Relaxed surfaces of NbTaN (P4/nmm)

Miller indices refer to the conventional cell with roughly a = 3.1 Å, c = 7.9 Å. A slab's termination, or an adsorbate's site, needn't be the most stable one. Unless it was free, the lattice is the bulk crystal's, which may come from another functional.

A (110) slab (10 N, 10 Nb and 10 Ta atoms), relaxed in r2SCAN:
30
Lattice="4.4648 0 0 0 7.9668 0 0 0 23.8297" pbc="T T F"
N 0 1.056 7.324
N 2.232 6.911 7.324
Ta 0 3.104 7.419
Ta 2.232 4.863 7.419
Nb 2.232 1.038 7.646
Nb 0 6.929 7.646
Ta 2.232 3.19 9.637
Ta 0 4.777 9.637
N 2.232 0.973 9.717
Nb 0 1.306 9.702
Nb 2.232 6.661 9.702
N 0 6.994 9.717
N 0 1.004 11.915
Nb 2.232 1.266 11.915
Ta 0 3.174 11.915
Ta 2.232 4.793 11.915
Nb 0 6.701 11.915
N 2.232 6.963 11.915
N 2.232 0.973 14.113
Nb 0 1.306 14.128
Nb 2.232 6.661 14.128
N 0 6.994 14.113
Ta 2.232 3.19 14.193
Ta 0 4.777 14.193
Nb 2.232 1.038 16.183
Nb 0 6.929 16.183
Ta 0 3.104 16.41
Ta 2.232 4.863 16.41
N 0 1.056 16.506
N 2.232 6.911 16.506

A (001) slab (4 N, 4 Nb and 4 Ta atoms), relaxed in r2SCAN:
12
Lattice="3.1571 0 0 0 3.1571 0 0 0 28.8677" pbc="T T F"
N 0.789 0.789 7.44
Nb 2.368 2.368 7.781
Ta 0.789 0.789 9.632
Ta 2.368 2.368 11.277
Nb 0.789 0.789 13.171
N 2.368 2.368 13.45
N 0.789 0.789 15.418
Nb 2.368 2.368 15.696
Ta 0.789 0.789 17.59
Ta 2.368 2.368 19.236
Nb 0.789 0.789 21.087
N 2.368 2.368 21.428

A (211) slab (16 N, 16 Nb and 16 Ta atoms), relaxed in r2SCAN:
48
Lattice="7.0595 0 0 -2.8238 8.0909 0 0 0 25.7679" pbc="T T F"
Ta 5.083 3.917 7.834
Nb 3.266 1.612 7.856
N 0.555 7.688 7.88
N 5.345 1.897 8.037
Ta 0.246 5.748 8.169
Nb 2.488 7.945 8.809
Nb 0.188 2.114 9.014
Ta 2.5 4.287 9.061
N 0.386 0.045 9.197
Ta 4.622 6.078 9.478
N 2.382 2.172 9.592
Nb -0.36 8.024 10
Nb 4.58 2.514 10.249
Ta -0.379 4.539 10.544
N 4.605 0.317 10.701
N -0.36 2.39 11.011
Ta 1.768 6.202 10.971
Nb 6.73 0.164 11.428
Nb 1.777 2.806 11.609
Ta 3.887 4.799 11.943
N 1.763 0.574 12.054
N 3.88 2.66 12.343
Ta -1.054 6.504 12.395
Nb 3.882 0.389 12.75
Nb -1.058 3.06 13.018
N 6.003 0.79 13.425
Ta 1.054 5.037 13.373
N 1.061 2.876 13.714
Ta 3.173 6.741 13.825
Nb 1.047 0.644 14.159
Nb 3.153 3.285 14.34
N 3.184 1.059 14.757
Ta -1.768 5.338 14.797
N 5.278 3.132 15.067
Ta 0.379 7.001 15.224
Nb 5.303 0.935 15.519
Nb 0.36 3.516 15.768
N 0.442 1.277 16.176
Ta 2.437 5.463 16.29
N 2.438 3.404 16.57
Ta -2.5 7.254 16.707
Nb 2.636 1.336 16.754
Nb 4.571 3.595 16.959
Ta -0.246 5.792 17.599
N 4.538 1.553 17.731
Nb -0.442 1.837 17.911
N -0.555 3.852 17.888
Ta 1.977 7.623 17.934

A (210) slab (16 N, 16 Nb and 16 Ta atoms), relaxed in r2SCAN:
48
Lattice="7.0595 0 0 0 7.9668 0 0 0 25.4893" pbc="T T F"
N 0.552 1.104 7.459
Ta 0.221 3.068 7.465
Nb 0.572 7.053 7.762
N 2.6 6.833 7.99
Ta 2.391 4.71 8.099
Nb 2.489 1.063 8.414
Ta 4.637 3.09 8.716
N 4.601 1.019 8.848
Nb 4.444 6.884 9.025
Ta 6.678 4.806 9.483
Nb 6.678 1.256 9.579
N 6.656 6.985 9.565
Ta 1.745 3.181 10.246
N 1.781 0.981 10.348
Nb 1.779 6.702 10.281
Ta 3.889 4.752 10.918
N 3.884 6.966 11.025
Nb 3.91 1.282 11.06
N 5.992 0.989 11.728
Ta 5.997 3.181 11.655
Nb 6.014 6.679 11.677
Nb 1.05 1.294 12.381
Ta 1.052 4.781 12.377
N 1.076 6.961 12.365
N 3.16 1.005 13.124
Ta 3.183 3.185 13.112
Nb 3.186 6.673 13.109
Nb 5.281 1.287 13.813
Ta 5.298 4.786 13.835
N 5.303 6.978 13.761
Nb 0.326 6.685 14.43
N 0.351 1.001 14.464
Ta 0.347 3.215 14.571
N 2.455 6.985 15.141
Nb 2.457 1.265 15.209
Ta 2.49 4.786 15.243
N 4.639 0.982 15.924
Nb 4.618 6.711 15.91
Ta 4.617 3.161 16.006
Nb 6.851 1.083 16.464
N 6.694 6.948 16.641
Ta 6.658 4.877 16.773
Nb 1.747 6.903 17.075
Ta 1.845 3.257 17.39
N 1.636 1.134 17.499
Nb 3.664 0.914 17.727
Ta 4.014 4.899 18.024
N 3.684 6.863 18.03

A (322) slab (24 N, 24 Nb and 24 Ta atoms), relaxed in r2SCAN:
72
Lattice="8.5695 0 0 3.4894 10.8352 0 0 0 25.1681" pbc="T T F"
N 3.996 10.344 7.699
Ta 6.615 6.655 7.876
Ta 5.609 9.316 7.875
Nb 0.827 1.428 8.216
N 1.488 3.534 8.182
N 8.556 6.306 8.214
Nb 8.07 4.082 8.253
Ta 4.213 0.191 8.653
Ta 3.348 2.844 8.695
Nb 1.866 5.529 8.946
Nb 9.037 8.315 8.931
N 9.62 10.436 9.031
N 10.989 7.693 9.148
Ta 5.383 4.565 9.432
Ta 4.357 7.153 9.474
Nb 6.532 1.729 9.596
Nb 11.617 9.828 9.577
N 8.628 1.098 10.099
N 7.322 3.789 10.108
Nb 7.686 6.03 10.423
Ta 6.496 8.69 10.372
Ta 2.127 0.463 10.497
Nb 9.467 3.19 10.533
N 9.798 5.386 10.929
N 8.543 8.042 10.905
Ta 4.169 2.115 11.21
Ta 3.305 4.708 11.313
Nb 8.834 10.259 11.272
Nb 10.655 7.395 11.432
N 6.207 1.445 11.718
N 10.917 9.589 11.71
Nb 6.516 3.653 12.087
Ta 5.33 6.348 12.084
Nb 8.311 0.762 12.219
Ta 4.4 8.945 12.158
N 8.645 2.972 12.583
N 7.331 5.682 12.585
Nb 7.665 7.892 12.949
Ta 6.496 10.544 13.01
Ta 2.076 2.305 13.084
Nb 9.46 5.001 13.081
N 9.769 7.209 13.45
N 8.548 9.9 13.458
Nb 5.321 1.258 13.736
Ta 4.101 3.946 13.855
Nb 10.632 9.23 13.896
Ta 3.237 6.539 13.958
N 6.178 3.268 14.239
N 7.433 0.612 14.263
Nb 6.509 5.464 14.635
Nb 8.29 2.624 14.745
Ta 5.28 8.191 14.671
Ta 4.399 10.799 14.796
N 8.654 4.865 15.06
N 7.348 7.556 15.069
Nb 9.444 6.925 15.572
Nb 7.848 9.661 15.591
Ta 3.049 1.5 15.694
Ta 2.023 4.089 15.736
N 4.987 0.961 16.021
N 9.845 9.053 16.137
Nb 6.939 0.339 16.237
Nb 5.541 3.125 16.222
Ta 4.058 5.81 16.473
Ta 3.193 8.463 16.515
Nb 7.906 4.572 16.915
N 7.42 2.348 16.954
N 5.918 5.119 16.986
Nb 6.58 7.226 16.952
Ta 0.791 1.999 17.292
Ta 5.287 10.173 17.293
N 6.899 9.145 17.469

A (322) slab (24 N, 24 Nb and 24 Ta atoms), relaxed in r2SCAN:
72
Lattice="8.5695 0 0 3.4894 10.8352 0 0 0 25.2775" pbc="T T F"
Ta 4.327 0.211 7.684
N 9.787 10.564 7.836
Nb 9.285 8.502 7.874
N 2.649 7.899 7.971
Ta 5.36 4.229 8.352
Ta 4.39 6.988 8.359
Nb 6.847 1.647 8.621
Nb 11.701 9.899 8.638
N 8.847 1.196 8.691
N 7.307 3.837 8.654
Ta 6.518 8.732 9.01
Ta 2.076 0.498 9.262
Nb 7.778 5.867 9.338
Nb 9.194 3.218 9.435
N 9.78 5.325 9.606
N 8.47 7.996 9.67
Ta 4.203 2.141 9.867
Ta 3.168 4.759 9.982
Nb 8.901 10.234 10.036
Nb 10.616 7.379 10.137
N 6.172 1.442 10.558
N 10.981 9.584 10.579
Ta 5.304 6.305 10.842
Nb 6.507 3.669 10.886
Ta 4.487 8.902 10.949
Nb 8.305 0.81 11.044
N 8.594 2.998 11.41
N 7.36 5.693 11.364
Nb 7.661 7.89 11.703
Ta 6.497 10.571 11.736
Ta 2.119 2.341 11.79
Nb 9.463 5.011 11.882
N 9.789 7.194 12.21
N 8.508 9.903 12.199
Nb 5.327 1.283 12.591
Ta 4.165 3.955 12.584
Ta 3.241 6.539 12.693
Nb 10.649 9.211 12.687
N 7.468 0.591 13.079
N 6.187 3.299 13.067
Nb 6.513 5.482 13.395
Ta 5.288 8.153 13.488
Ta 4.399 10.758 13.542
Nb 8.315 2.603 13.575
N 8.616 4.801 13.913
N 7.382 7.496 13.867
Nb 7.671 9.684 14.234
Ta 2.919 1.592 14.328
Ta 2.102 4.188 14.435
Nb 9.469 6.824 14.392
N 4.995 0.909 14.699
N 9.804 9.051 14.72
Nb 5.36 3.114 15.14
Nb 7.075 0.259 15.242
Ta 4.238 5.734 15.296
Ta 3.204 8.352 15.411
N 7.506 2.498 15.608
N 6.196 5.169 15.672
Nb 6.782 7.276 15.842
Nb 8.198 4.627 15.94
Ta 5.331 9.995 16.016
Ta 0.889 1.762 16.267
Nb 4.275 0.594 16.639
N 8.669 6.657 16.623
N 7.129 9.298 16.587
Nb 9.129 8.847 16.656
Ta 3.017 3.506 16.918
Ta 2.047 6.265 16.925
N 4.758 2.595 17.307
Nb 6.691 1.991 17.404
N 9.678 10.764 17.442
Ta 11.649 10.283 17.594

A (210) slab (32 N, 32 Nb and 32 Ta atoms), relaxed in r2SCAN:
96
Lattice="7.9668 0 0 0 14.1191 0 0 0 26.1953" pbc="T T F"
N 1.1 0.119 7.487
Ta 3.06 0.414 7.503
Nb 7.035 0.093 7.801
N 6.902 12.167 8.047
N 6.802 5.181 8.103
Ta 4.849 5.465 8.133
Ta 4.794 12.359 8.133
Nb 1.103 12.282 8.418
Nb 0.854 5.109 8.473
Ta 3.18 3.199 8.707
N 1.085 10.134 8.732
N 1.048 3.109 8.782
Ta 3.145 10.24 8.829
Nb 6.82 3.229 9.062
Nb 6.936 10.31 9.067
Ta 4.871 8.096 9.425
Ta 4.813 1.086 9.489
N 6.923 8.164 9.516
Nb 1.274 1.102 9.566
N 7.004 1.065 9.602
Nb 1.029 8.256 9.749
Ta 3.138 6.043 10.168
Ta 3.202 13.073 10.243
Nb 6.687 6.041 10.257
N 0.952 6.054 10.291
N 1.013 13.048 10.344
Nb 6.735 13.042 10.32
Ta 4.751 3.906 10.903
Nb 1.238 3.867 10.995
N 6.956 3.86 11.04
Nb 1.307 10.913 11.029
Ta 4.792 10.935 10.958
N 7.006 10.937 11.04
Ta 3.184 1.769 11.641
Ta 3.207 8.817 11.643
Nb 6.68 1.727 11.699
N 0.996 1.765 11.717
N 1.002 8.815 11.757
Nb 6.695 8.819 11.751
Ta 4.782 6.709 12.344
Nb 1.29 6.689 12.364
N 6.974 6.709 12.381
Nb 1.305 13.764 12.409
Ta 4.786 13.77 12.395
N 6.972 13.755 12.415
N 1.011 4.583 13.099
Ta 3.192 4.601 13.071
Nb 6.676 4.593 13.062
Ta 3.192 11.636 13.124
Nb 6.676 11.644 13.133
N 1.011 11.654 13.096
Nb 1.305 2.473 13.787
Ta 4.786 2.467 13.801
N 6.972 2.482 13.78
Nb 1.29 9.548 13.831
N 6.974 9.528 13.814
Ta 4.782 9.528 13.851
N 1.002 7.422 14.439
Nb 6.695 7.418 14.445
N 0.996 0.353 14.479
Nb 6.68 0.391 14.497
Ta 3.184 0.349 14.554
Ta 3.207 7.42 14.553
Nb 1.307 5.324 15.166
Ta 4.792 5.302 15.237
N 7.006 5.3 15.155
Nb 1.238 12.37 15.2
N 6.956 12.377 15.155
Ta 4.751 12.331 15.292
N 1.013 3.189 15.851
Nb 6.735 3.195 15.875
N 0.952 10.183 15.905
Nb 6.687 10.196 15.938
Ta 3.202 3.164 15.952
Ta 3.138 10.194 16.027
Nb 1.029 7.981 16.446
Nb 1.274 1.016 16.629
N 7.004 1.053 16.593
Ta 4.813 1.032 16.706
N 6.923 8.073 16.679
Ta 4.871 8.141 16.77
Nb 6.936 5.927 17.128
Nb 6.82 13.008 17.133
Ta 3.145 5.997 17.366
N 1.048 13.128 17.413
N 1.085 6.103 17.463
Ta 3.18 13.038 17.489
Nb 0.854 11.128 17.723
Nb 1.103 3.955 17.777
Ta 4.794 3.878 18.063
N 6.902 4.07 18.148
Ta 4.849 10.772 18.062
N 6.802 11.056 18.092
Nb 7.035 2.025 18.394
Ta 3.06 1.703 18.693
N 1.1 1.999 18.709

A (104) slab (14 N, 14 Nb and 14 Ta atoms), relaxed in r2SCAN:
42
Lattice="3.1571 0 0 0 14.9315 0 0 0 29.2402" pbc="T T F"
N 2.368 13.291 8.001
Nb 0.789 12.288 8.762
Ta 2.368 14.85 9.214
N 2.368 10.785 9.31
Ta 0.789 2.141 9.72
Nb 0.789 9.616 10.315
N 2.368 8.122 10.722
Nb 2.368 4.227 10.868
Ta 2.368 11.953 11.164
Ta 0.789 14.187 11.441
Nb 0.789 6.869 11.508
N 0.789 2.98 11.678
Nb 2.368 1.522 12.243
N 2.368 5.479 12.503
Ta 2.368 9.125 12.695
N 0.789 0.36 13.322
Ta 0.789 11.397 13.295
Nb 0.789 4.154 13.542
Nb 2.368 13.825 13.97
N 2.368 2.71 14.184
Ta 2.368 6.584 14.19
Ta 0.789 8.839 15.051
N 0.789 12.712 15.056
Nb 0.789 1.597 15.27
Nb 2.368 11.269 15.698
N 2.368 0.131 15.918
Ta 2.368 4.026 15.945
Ta 0.789 6.297 16.545
N 0.789 9.943 16.737
Nb 0.789 13.9 16.997
N 2.368 12.442 17.562
Nb 2.368 8.554 17.732
Ta 2.368 1.235 17.799
Ta 0.789 3.47 18.077
Nb 0.789 11.195 18.372
N 0.789 7.3 18.519
Nb 2.368 5.806 18.925
Ta 2.368 13.281 19.521
N 0.789 4.637 19.931
Ta 0.789 0.572 20.026
Nb 2.368 3.134 20.478
N 0.789 2.132 21.239

A (312) slab (22 N, 22 Nb and 22 Ta atoms), relaxed in r2SCAN:
66
Lattice="9.1326 0 0 -4.3656 8.9786 0 0 0 26.167" pbc="T T F"
Nb 6.216 1.429 7.893
Ta 3.325 1.95 8.016
N 7.947 2.418 8.088
N 4.992 3.075 8.387
Ta 0.682 2.967 8.453
Nb 2.789 7.501 8.747
Ta -0.086 8.31 8.793
N 4.551 8.377 9.089
Ta 1.602 0.176 9.309
Nb 6.829 3.884 9.268
N 6.114 0.198 9.525
Nb 3.89 4.523 9.577
Ta 0.898 5.471 9.731
N 5.682 5.578 9.937
Nb 8.053 1.196 10.048
Ta -1.603 6.499 10.331
Nb 4.773 1.77 10.415
N 2.812 6.303 10.426
Ta 2.035 2.601 10.792
N 6.725 2.745 11.006
Nb 4.759 7.241 11.006
Nb 1.493 7.925 11.324
N 3.909 3.573 11.438
Ta -0.417 3.681 11.411
Ta -1.28 8.815 11.763
N 3.454 8.878 11.908
Nb 5.901 4.54 12
N 4.979 0.743 12.332
Nb 2.531 5.143 12.274
Ta 0.591 0.836 12.397
Ta -0.203 6.01 12.768
Nb 6.988 1.732 12.9
N 4.542 6.09 12.888
Nb 3.637 2.324 13.267
N 1.718 6.945 13.279
Ta -2.67 7.025 13.399
Ta 0.901 3.22 13.77
N 5.646 3.313 13.835
Nb 3.729 7.892 13.893
Nb 0.359 8.495 14.167
N 2.806 4.157 14.259
Ta -1.593 4.22 14.404
N 6.716 0.483 14.729
Ta 1.91 0.375 14.756
Nb 4.766 5.11 14.843
N 3.901 1.311 15.161
Nb 1.501 5.794 15.161
Ta -0.542 1.456 15.375
N 3.448 6.732 15.741
Nb 5.852 2.286 15.752
Ta -1.27 6.536 15.836
Nb 2.572 2.86 16.119
N 0.577 7.456 16.23
Ta 5.362 7.564 16.436
N 4.511 3.859 16.642
Nb 2.369 8.511 16.59
Nb 3.796 0.172 16.899
Ta -0.109 3.88 16.858
N 1.708 4.658 17.078
Ta 6.346 4.724 17.374
Nb 3.47 5.534 17.42
Ta 0.811 1.089 17.714
N 5.633 0.981 17.78
N 2.678 1.638 18.079
Ta 7.301 2.106 18.151
Nb 4.409 2.627 18.274

A (311) slab (22 N, 22 Nb and 22 Ta atoms), relaxed in r2SCAN:
66
Lattice="8.5695 0 0 3.4894 9.3541 0 0 0 26.1111" pbc="T T F"
N 2.668 5.101 7.78
Nb 9.287 5.692 7.849
Ta 4.34 4.076 7.949
Ta 7.742 8.199 8.194
N 9.708 7.691 8.38
Nb 7.996 2.992 8.738
Ta 3.138 1.502 8.82
N 1.272 2.192 8.794
Ta 6.457 5.613 9.027
Nb 3.089 6.839 8.997
N 8.514 4.857 9.53
Nb 6.717 0.024 9.64
N 3.619 8.814 9.709
Nb 2.064 4.066 9.758
Ta 5.565 8.102 9.866
Ta 5.339 2.747 10.082
N 7.357 2.017 10.46
Nb 8.83 6.855 10.456
Nb 0.839 1.251 10.772
N 2.386 6.06 10.793
Ta 4.459 5.237 10.93
Ta 4.161 0.057 11.091
Nb 7.689 4.059 11.41
N 9.687 8.634 11.508
N 9.786 3.267 11.726
Nb 3.25 7.841 11.793
Ta 3.246 2.505 11.932
Ta 6.464 6.652 12.122
Nb 6.504 1.32 12.392
N 8.488 5.89 12.41
N 8.612 0.503 12.724
Nb 2.087 5.09 12.701
Ta 5.59 9.133 12.961
Ta 5.305 3.852 13.15
N 7.364 3.128 13.387
Nb 8.809 7.895 13.41
Nb 0.903 2.311 13.719
N 10.978 7.094 13.701
Ta 4.432 6.333 13.989
Ta 4.161 1.126 14.179
Nb 7.645 5.144 14.318
N 6.19 0.364 14.385
N 9.779 4.351 14.603
Nb 11.777 8.925 14.701
Ta 3.246 3.573 15.021
Ta 6.437 7.748 15.182
Nb 6.567 2.38 15.339
N 8.509 6.925 15.318
N 8.619 1.614 15.652
Nb 10.636 6.13 15.655
Ta 2.068 0.884 16.029
Ta 5.331 4.883 16.246
N 7.276 4.171 16.402
Nb 8.831 8.919 16.353
Nb 9.259 3.606 16.471
N 10.951 8.128 16.581
Nb 7.807 6.145 17.114
Ta 4.439 7.372 17.084
N 6.134 1.438 17.317
Ta 4.269 2.129 17.291
Nb 7.98 0.638 17.373
N 9.757 5.294 17.731
Ta 3.154 4.786 17.917
Ta 6.556 8.909 18.162
Nb 10.178 7.293 18.262
N 8.228 7.884 18.331

A (310) slab (22 N, 22 Nb and 22 Ta atoms), relaxed in r2SCAN:
66
Lattice="7.9668 0 0 0 9.9837 0 0 0 24.8837" pbc="T T F"
Ta 4.862 3.338 7.423
N 6.819 3.618 7.44
Ta 3.105 8.33 7.423
N 1.147 8.61 7.44
Nb 0.877 3.621 7.796
Nb 7.09 8.613 7.796
Ta 4.779 0.495 8.292
Ta 3.187 5.487 8.292
N 6.914 0.562 8.383
N 1.053 5.554 8.383
Nb 1.136 0.424 8.652
Nb 6.831 5.415 8.652
Nb 6.666 2.435 9.441
Ta 3.144 2.466 9.354
Nb 1.301 7.427 9.441
Ta 4.823 7.457 9.354
N 0.938 2.472 9.498
N 7.029 7.464 9.498
Ta 4.752 4.472 10.38
Ta 3.215 9.464 10.38
Nb 1.235 4.485 10.467
N 6.95 4.496 10.516
N 1.017 9.488 10.516
Nb 6.732 9.477 10.467
Ta 4.769 1.492 11.409
Ta 3.197 6.484 11.409
Nb 1.282 1.538 11.455
N 6.952 1.49 11.472
N 1.014 6.482 11.472
Nb 6.685 6.53 11.455
N 0.988 3.494 12.442
Ta 3.177 3.494 12.442
Nb 6.65 3.494 12.442
Nb 1.317 8.486 12.442
Ta 4.789 8.486 12.442
N 6.978 8.486 12.442
N 1.014 0.507 13.412
Nb 6.685 0.459 13.429
Nb 1.282 5.451 13.429
N 6.952 5.499 13.412
Ta 3.197 0.504 13.474
Ta 4.769 5.496 13.474
Nb 1.235 2.503 14.417
N 6.95 2.492 14.368
N 1.017 7.484 14.368
Nb 6.732 7.495 14.417
Ta 4.752 2.517 14.503
Ta 3.215 7.508 14.503
N 0.938 4.516 15.386
Nb 6.666 4.554 15.443
Nb 1.301 9.545 15.443
N 7.029 9.508 15.386
Ta 3.144 4.523 15.53
Ta 4.823 9.515 15.53
Nb 6.831 1.573 16.232
Nb 1.136 6.565 16.232
N 1.053 1.435 16.501
N 6.914 6.427 16.501
Ta 3.187 1.501 16.591
Ta 4.779 6.493 16.591
Nb 0.877 3.367 17.088
Nb 7.09 8.359 17.088
N 6.819 3.37 17.444
N 1.147 8.362 17.444
Ta 4.862 3.651 17.46
Ta 3.105 8.643 17.46

A (212) slab (16 N, 16 Nb and 16 Ta atoms), relaxed in r2SCAN:
48
Lattice="7.0595 0 0 1.4119 8.4524 0 0 0 25.5549" pbc="T T F"
N 7.692 8.186 7.802
Ta 5.055 4.603 8.019
Ta 7.296 6.308 8.108
Nb 1.034 0.239 8.462
Nb 3.173 2.424 8.485
N 3.205 0.433 8.723
N 5.337 2.711 8.663
Ta 2.513 5.192 9.277
Nb 7.313 3.175 9.402
Ta 4.639 6.969 9.41
Nb 5.272 0.671 9.484
N 0.31 1.049 10.192
N 2.405 3.204 10.177
Nb 4.595 3.65 10.725
Ta 6.698 5.673 10.664
Nb 2.487 1.076 10.912
Ta 1.761 7.394 10.853
N 4.609 1.562 11.493
N 6.705 3.629 11.452
Nb 1.77 4.146 12.011
Ta 3.888 6.171 12.031
Ta 6.013 7.938 12.146
Nb 6.716 1.5 12.22
N 1.773 2.006 12.78
N 3.874 4.126 12.775
Nb 5.991 4.632 13.335
Ta 8.106 6.646 13.409
Nb 3.878 1.986 13.544
Ta 3.172 8.413 13.524
N 6.003 2.503 14.103
N 1.039 4.57 14.062
Nb 3.161 5.056 14.643
Ta 5.299 7.191 14.702
Nb 1.053 2.482 14.83
Ta 6.009 0.46 14.891
N 3.242 2.928 15.378
N 5.337 5.083 15.363
Nb 7.435 5.461 16.071
Ta 2.421 7.616 16.144
Nb 5.394 2.957 16.153
Ta 3.135 0.94 16.278
N 2.443 5.699 16.832
N 7.37 3.421 16.892
Nb 2.475 3.708 17.07
Nb 4.613 5.894 17.093
Ta 6.823 8.276 17.447
Ta 0.593 1.529 17.536
N 6.427 6.398 17.753

A (311) slab (22 N, 22 Nb and 22 Ta atoms), relaxed in r2SCAN:
66
Lattice="8.5695 0 0 3.4894 9.3541 0 0 0 25.5922" pbc="T T F"
Ta 7.759 6.957 7.433
N 9.67 6.64 7.723
N 1.516 1.18 7.943
Ta 3.243 0.21 8.131
Nb 8.158 1.815 8.101
Ta 6.591 4.445 8.339
Nb 2.95 5.988 8.297
N 8.512 3.74 8.694
N 3.596 7.83 8.91
Nb 10.081 8.43 8.877
Ta 5.547 6.988 9.081
Ta 5.326 1.75 9.241
Nb 1.946 2.899 9.199
Nb 8.85 5.711 9.686
N 7.343 0.979 9.772
Nb 0.894 0.183 9.992
N 2.352 4.932 9.971
Ta 4.428 4.2 10.109
Ta 7.639 8.278 10.369
Nb 7.658 2.98 10.709
N 9.683 7.582 10.749
N 1.229 2.226 11.042
Nb 3.191 6.792 10.965
Ta 3.307 1.416 11.159
Ta 6.481 5.557 11.354
Nb 6.524 0.266 11.658
N 8.497 4.79 11.702
Nb 2.089 4.051 11.973
N 3.548 8.796 11.957
Ta 5.573 8.038 12.192
Ta 5.307 2.81 12.374
Nb 8.814 6.822 12.633
N 7.336 2.052 12.693
N 2.397 6.039 12.899
Nb 0.918 1.268 12.959
Ta 4.426 5.281 13.219
Ta 4.159 0.053 13.401
Nb 7.643 4.04 13.619
N 9.674 8.649 13.636
N 1.236 3.3 13.89
Nb 3.209 7.825 13.934
Ta 3.252 2.534 14.239
Ta 6.425 6.675 14.433
Nb 6.542 1.298 14.628
N 8.504 5.864 14.55
N 8.619 0.509 14.843
Nb 2.075 5.111 14.883
Ta 5.583 9.167 15.223
Ta 5.305 3.891 15.483
N 7.38 3.159 15.621
Nb 8.839 7.907 15.6
N 10.96 7.112 15.82
Nb 9.452 2.38 15.906
Nb 7.786 5.192 16.393
Ta 4.406 6.341 16.351
Ta 4.186 1.103 16.511
N 6.137 0.261 16.682
Nb 11.711 9.015 16.715
N 9.79 4.351 16.898
Nb 6.783 2.103 17.295
Ta 3.142 3.646 17.253
Nb 10.144 6.276 17.491
Ta 6.49 7.881 17.461
N 8.217 6.91 17.649
N 8.632 1.451 17.869
Ta 1.974 1.134 18.159

A (212) slab (16 N, 16 Nb and 16 Ta atoms), relaxed in r2SCAN:
48
Lattice="7.0595 0 0 1.4119 8.4524 0 0 0 25.7252" pbc="T T F"
Ta 2.401 5.154 7.746
Nb 0.527 2.981 7.902
N 2.642 3.149 8.081
N 0.559 1.009 8.306
Ta 6.579 5.567 8.674
Ta 1.598 7.582 8.828
Nb 4.49 3.366 9.08
Nb 2.505 1.241 9.166
N 4.641 1.374 9.539
N 6.651 3.637 9.587
Ta 3.834 6.151 9.914
Ta 6.026 7.867 10.145
Nb 1.773 4.066 10.153
Nb 6.686 1.544 10.37
N 3.89 4.157 10.898
N 1.787 2.012 10.959
Nb 6.019 4.649 11.422
Ta 8.116 6.628 11.419
Ta 3.172 8.349 11.581
Nb 3.917 1.985 11.71
N 1.054 4.588 12.175
N 5.999 2.497 12.256
Nb 3.193 5.12 12.759
Ta 5.287 7.139 12.763
Ta 6.008 0.408 12.962
Nb 1.043 2.427 12.967
N 5.296 5.05 13.469
N 3.181 2.959 13.55
Nb 7.379 5.563 14.015
Ta 2.475 7.65 14.144
Ta 3.18 0.919 14.307
Nb 5.276 2.898 14.303
N 7.406 3.391 14.827
N 2.449 5.536 14.766
Nb 4.61 6.003 15.355
Nb 2.462 3.481 15.572
Ta 6.681 8.132 15.581
Ta 0.402 1.396 15.812
N 4.644 3.91 16.139
N 6.654 6.173 16.186
Nb 6.806 4.182 16.646
Nb 1.73 6.306 16.56
Ta 4.05 8.418 16.897
Ta 4.716 1.98 17.052
N 3.677 6.538 17.419
N 1.594 4.398 17.644
Nb 3.709 4.567 17.823
Ta 1.834 2.393 17.98

A (111) slab (10 N, 10 Nb and 10 Ta atoms), relaxed in r2SCAN:
30
Lattice="4.4648 0 0 2.2324 8.2737 0 0 0 25.2041" pbc="T T F"
Ta 4.465 4.449 7.658
N 4.465 6.424 7.947
Nb 2.232 6.451 8.283
N 4.465 0.204 8.493
Nb 2.232 0.111 8.8
Ta 4.465 2.101 9.15
Ta 2.232 3.736 9.36
Nb 4.465 5.543 10.115
N 2.232 5.778 10.227
N 4.465 7.697 10.775
Nb 2.232 7.975 10.85
Ta 2.232 1.586 11.275
Ta 4.465 3.108 11.731
Nb 2.232 4.934 12.242
N 4.465 5.201 12.331
N 2.232 7.13 12.873
Nb 4.465 7.396 12.962
Ta 4.465 0.949 13.473
Ta 2.232 2.471 13.929
Nb 4.465 4.356 14.354
N 2.232 4.634 14.429
N 4.465 6.553 14.978
Nb 2.232 6.788 15.089
Ta 2.232 0.321 15.844
Ta 4.465 1.956 16.054
Nb 2.232 3.946 16.404
N 4.465 3.853 16.711
Nb 4.465 5.88 16.922
N 2.232 5.907 17.257
Ta 2.232 7.881 17.546

A (112) slab (12 N, 12 Nb and 12 Ta atoms), relaxed in r2SCAN:
36
Lattice="4.4648 0 0 0 9.1326 0 0 0 27.571" pbc="T T F"
N 0 8.626 7.694
Nb 2.232 8.725 7.916
Ta 0 1.383 8.485
Ta 2.232 2.642 9.303
N 2.232 7.315 9.378
Nb 0 7.644 9.585
N 2.232 4.409 10.307
Nb 0 4.161 10.442
Ta 2.232 0.112 10.514
Ta 0 1.446 11.262
N 0 6.162 11.329
Nb 2.232 6.345 11.292
Nb 2.232 3.1 12.246
N 0 3.357 12.359
Ta 0 8.04 12.421
N 2.232 5.084 13.232
Ta 2.232 0.393 13.271
Nb 0 5.321 13.434
Nb 0 2.03 14.137
N 2.232 2.267 14.339
Ta 2.232 6.958 14.3
Ta 0 8.443 15.15
N 0 3.994 15.212
Nb 2.232 4.251 15.325
N 0 1.189 16.242
Nb 2.232 1.006 16.279
Ta 0 5.905 16.309
Nb 0 3.19 17.129
Ta 2.232 7.239 17.057
N 2.232 2.942 17.264
Nb 0 8.839 17.986
N 2.232 0.037 18.193
Ta 2.232 4.709 18.268
Ta 0 5.968 19.086
Nb 2.232 7.759 19.655
N 0 7.858 19.877
